Computed properties of Cu2PbS2Te (Imm2)

Cu2PbS2Te was built from Cu2GeS2Te (Imm2; itself a constructed crystal) by replacing Ge by Sn, then replacing Sn by Pb.

The geometry is from PBEsol (VASP, 500 eV cutoff) under symmetry constraints. Values from the machine-learned potential MACE-MPA-0 follow a separate relaxation.

Computing times, on virtual CPUs of a shared Intel Xeon server
Method | k-points | One run
PBEsol (VASP) | 9×9×9 | not given
mBEEF (VASP) | 9×9×9 | not given
HSE06 (VASP) | 5×5×5 | not given
MACE-MPA-0 | n/a | under 1 s on 1 CPU
PBEsol+DMFT (w2dynamics) | 10×10×10 | 12 min on 8 CPUs
One run is the wall time to compute the 6-atom cell from scratch, at fixed geometry with those k-points, plus any analysis of its bands, orbitals and charges, which differs between methods. DMFT's k-points and times are for primitive cells, which can have fewer atoms, and one run covers its bands and all the iterations of its loop.

The cell's proportions changed by 22% as it relaxed. The formation energy's elemental references include the S8 molecule. The density of states is a broadened average over interpolated bands, and can be 20% or more from the value at the Fermi level itself.

The crystal is orthorhombic, Imm2 (No. 44), with a = 3.898 Å, b = 13.446 Å, c = 5.233 Å. Its sites are S 4d (0, 0.1960, 0.311); Cu 4d (0, 0.3117, 0.013); Pb 2a (0, 0, 0.119); Te 2b (0, 1/2, 0.167).

Property | Method and value
Formation energy (eV/atom) | PBEsol gives −0.167, MACE-MPA-0 gives −0.192
Volume per atom (Å³) | PBEsol gives 22.86, MACE-MPA-0 gives 24.16
Bulk modulus (GPa) | MACE-MPA-0 gives 49
Density of states at E_F (states/eV per atom) | PBEsol gives 0.73

It has no band gap in PBEsol, and the states at the Fermi level are mainly Cu d and S p. r2SCAN in the program GPAW has no result, as it relaxes the crystal to another structure. Dynamical mean-field theory (PBEsol+DMFT in w2dynamics; U = 9.4 eV and J = 0.98 eV on Cu d; a static U of 3 eV on S p and 2 eV on Te p) describes the paramagnet at 600 K. Such results depend on U and J, and some true Mott insulators stay metals. The paramagnet is a Fermi liquid. It has a mass enhancement of 1.0 and no large unscreened d moment.

At 0 K, MACE-MPA-0 finds no imaginary vibration in a supercell of 24 atoms.